Relaxed structures: NaLi3TiS4

In NaLi3TiS4, every Li atom was replaced by Cu or Ag. Each began in the structure of NaLi3TiS4, and the atoms and the lattice relaxed within its symmetry.

NaLi3TiS4 (P-43m), relaxed in PBEsol (VASP):
{"group": "P-43m", "cell": {"a": 5.867}, "sites": [["Li", "3c", 0, 0.5, 0.5], ["Na", "1a", 0, 0, 0], ["S", "4e", 0.2795, 0.2795, 0.2795], ["Ti", "1b", 0.5, 0.5, 0.5]]}

NaCu3TiS4 (P-43m), relaxed in PBEsol (VASP):
{"group": "P-43m", "cell": {"a": 5.568}, "sites": [["Cu", "3c", 0, 0.5, 0.5], ["Na", "1a", 0, 0, 0], ["S", "4e", 0.2682, 0.2682, 0.2682], ["Ti", "1b", 0.5, 0.5, 0.5]]}
